Relaxed point defects in Nb2O5 (C2/c)

Each is one defect in a periodic cell, named by the atoms that it adds and removes. Nearby atoms may have rearranged, and its site needn't be the most stable one. Unless it was free, the lattice is the bulk crystal's, which may come from another functional.

One interstitial B atom (BNb20O50, charge +3), loosely relaxed in r2SCAN:
71
Lattice="6.3972 -7.3395 0.0292 -7.8236 -2.4465 5.3641 -4.9709 -7.3395 -5.4226" pbc="T T T"
Nb -0.815 -13.462 -4.061
Nb -3.562 -10.991 -4.092
O -5.461 -7.056 -4.131
Nb -3.697 -6.583 -3.973
O -1.791 -15.021 -3.381
O -1.736 -10.164 -3.398
O 2.299 -11.783 -3.006
O -4.248 -9.455 -2.941
O -7.101 -10.042 -2.561
O -0.806 -7.535 -2.628
O -0.696 -12.517 -2.515
O -3.32 -6.939 -2.073
O -3.247 -11.893 -2.025
O 3.162 -9.405 -1.964
Nb -4.209 -13.423 -1.381
Nb -1.43 -10.934 -1.404
O 0.361 -10.249 -1.358
Nb -7.86 -8.526 -1.388
Nb -1.427 -6.063 -1.365
O 0.336 -5.317 -1.379
O -6.007 -12.731 -1.327
Nb 2.157 -10.904 -1.251
Nb -4.316 -8.612 -1.306
O -6.051 -7.828 -1.348
Nb 2.138 -6.001 -1.325
O -2.443 -14.292 -0.661
O -8.845 -11.888 -0.739
O -2.43 -9.41 -0.739
O 3.916 -6.977 -0.709
O -2.459 -4.534 -0.709
O -4.966 -5.216 -0.311
O -4.94 -10.168 -0.236
O 1.398 -7.587 -0.18
O 1.415 -2.77 -0.249
O -7.847 -9.531 0.138
O -1.42 -7.057 0.145
O -4.93 -14.838 0.179
O -7.8 -14.426 0.163
O -1.492 -11.92 0.178
O -1.417 -2.176 0.171
O -10.387 -10.256 0.586
O -3.92 -7.727 0.63
O -3.951 -2.809 0.632
O 2.427 -5.251 0.69
O -4.075 -12.739 0.887
Nb -8.487 -11.089 1.272
O -0.349 -9.354 1.324
Nb -2.107 -8.608 1.332
Nb 1.421 -8.585 1.334
Nb -8.291 -6.085 1.32
Nb -4.851 -6.128 1.274
Nb -2.093 -3.693 1.338
B -4.5 -14.026 1.384
O -6.732 -11.802 1.372
Nb -5.006 -10.921 1.449
O -6.639 -6.949 1.351
O -0.339 -4.452 1.371
O -9.688 -7.465 1.901
O -3.163 -10.15 1.988
O -3.148 -5.253 1.978
O -5.703 -4.617 2.374
O -5.755 -9.471 2.47
O 0.651 -7.125 2.578
O -2.124 -7.614 2.856
O -8.459 -5.107 2.853
O -4.641 -6.977 3.365
O -4.654 -2.11 3.358
Nb -5.66 -3.678 3.931
Nb -2.804 -10.932 4.055
O -1.019 -10.207 4.079
Nb -2.811 -6.097 4.052

One interstitial B atom (BNb20O50, charge +1), loosely relaxed in r2SCAN:
71
Lattice="6.3972 -7.3395 0.0292 -7.8236 -2.4465 5.3641 -4.9709 -7.3395 -5.4226" pbc="T T T"
Nb -3.482 -11.018 -4.064
O -5.29 -6.859 -4.123
Nb -0.739 -13.53 -4.045
Nb -3.473 -6.285 -3.981
O -1.709 -15.053 -3.379
O -1.727 -10.162 -3.41
O 1.81 -11.818 -3.014
O -4.249 -9.478 -2.933
O -7.095 -10.055 -2.586
O -0.726 -7.637 -2.586
O -0.744 -12.537 -2.512
O -3.311 -6.901 -2.078
O -3.253 -11.876 -2.028
O 3.169 -9.454 -2
O -6.09 -12.719 -1.5
Nb -1.398 -10.947 -1.378
Nb -4.287 -8.553 -1.366
Nb -7.831 -8.538 -1.382
O -6.043 -7.787 -1.4
Nb -1.385 -6.081 -1.396
O 0.355 -5.323 -1.356
Nb -4.252 -13.352 -1.314
Nb 2.156 -10.947 -1.27
O 0.383 -10.206 -1.341
Nb 2.133 -6.109 -1.311
O -8.82 -11.884 -0.742
O -2.466 -9.425 -0.724
O 3.987 -6.939 -0.671
O -2.454 -4.545 -0.734
O -2.578 -14.424 -0.646
O -5.01 -10.09 -0.272
O -4.963 -5.191 -0.251
O 1.449 -2.717 -0.195
O 1.427 -7.573 -0.115
O -1.373 -11.972 0.133
O -7.701 -9.597 0.119
O -1.442 -7.073 0.144
O -5.293 -14.479 0.213
O -1.42 -2.154 0.159
O -7.605 -14.24 0.349
O -10.271 -10.103 0.59
O -3.96 -2.803 0.634
O -3.829 -12.485 0.655
O -3.958 -7.715 0.659
O 2.533 -5.229 0.672
B -6.403 -13.776 1.037
O -6.578 -12.292 1.16
Nb -8.373 -11.102 1.252
Nb -4.981 -10.976 1.327
O -0.36 -9.352 1.321
Nb -2.141 -8.604 1.315
O -6.777 -6.898 1.257
Nb -5.015 -6.191 1.293
Nb -8.566 -6.106 1.303
O -0.322 -4.411 1.344
Nb -2.094 -3.702 1.314
Nb 1.397 -8.599 1.415
O -3.197 -10.121 1.993
O -9.636 -7.645 2.002
O -3.159 -5.255 1.999
O -5.693 -4.643 2.45
O -5.76 -9.566 2.51
O 0.705 -7.146 2.641
O -8.499 -5.14 2.848
O -2.123 -7.657 2.887
O -4.655 -7.005 3.351
O -4.62 -2.15 3.364
Nb -2.891 -6.068 3.9
Nb -2.828 -10.946 4.019
O -1.048 -10.205 4.042
Nb -5.688 -3.67 3.989

One interstitial B atom (BNb20O50, charge +2, atomic moments summing to 0.9 μB), loosely relaxed in r2SCAN:
71
Lattice="6.3972 -7.3395 0.0292 -7.8236 -2.4465 5.3641 -4.9709 -7.3395 -5.4226" pbc="T T T"
Nb -3.498 -11.024 -4.077
O -5.294 -6.846 -4.124
Nb -0.744 -13.533 -4.041
Nb -3.477 -6.273 -3.99
O -1.725 -15.047 -3.369
O -1.724 -10.163 -3.409
O 1.811 -11.805 -3.017
O -4.247 -9.485 -2.931
O -7.099 -10.056 -2.578
O -0.733 -7.634 -2.589
O -0.746 -12.53 -2.517
O -3.306 -6.897 -2.085
O -3.254 -11.881 -2.035
O 3.178 -9.456 -1.993
O -6.092 -12.71 -1.496
Nb -1.4 -10.952 -1.372
Nb -7.829 -8.546 -1.367
Nb -4.278 -8.549 -1.374
O -6.047 -7.8 -1.393
Nb -1.393 -6.073 -1.389
O 0.365 -5.338 -1.355
Nb -4.251 -13.365 -1.337
Nb 2.153 -10.942 -1.278
O 0.38 -10.202 -1.339
Nb 2.14 -6.103 -1.324
O -8.836 -11.895 -0.743
O -2.466 -9.426 -0.721
O 3.987 -6.938 -0.675
O -2.458 -4.544 -0.731
O -2.581 -14.43 -0.641
O -5.003 -10.08 -0.256
O -4.965 -5.194 -0.263
O 1.44 -2.715 -0.198
O 1.44 -7.577 -0.119
O -1.377 -11.979 0.136
O -7.702 -9.611 0.126
O -1.438 -7.073 0.143
O -5.293 -14.466 0.212
O -1.423 -2.154 0.175
O -7.604 -14.218 0.35
O -10.283 -10.104 0.59
O -3.961 -2.808 0.636
O -3.835 -12.488 0.656
O -3.95 -7.709 0.655
O 2.534 -5.223 0.664
B -6.399 -13.754 1.038
O -6.568 -12.262 1.164
Nb -8.408 -11.109 1.262
Nb -4.942 -10.977 1.329
O -0.359 -9.348 1.32
Nb -2.136 -8.598 1.316
O -6.774 -6.907 1.263
Nb -5.011 -6.184 1.28
Nb -8.553 -6.113 1.314
O -0.326 -4.422 1.335
Nb -2.099 -3.705 1.325
Nb 1.405 -8.611 1.397
O -3.177 -10.133 1.991
O -9.63 -7.645 2.002
O -3.163 -5.259 2.003
O -5.693 -4.644 2.444
O -5.762 -9.583 2.51
O 0.694 -7.142 2.629
O -2.133 -7.658 2.891
O -8.494 -5.143 2.854
O -4.652 -7.009 3.349
O -4.627 -2.138 3.356
Nb -2.887 -6.066 3.908
Nb -2.823 -10.952 4.036
O -1.044 -10.21 4.046
Nb -5.685 -3.667 3.979
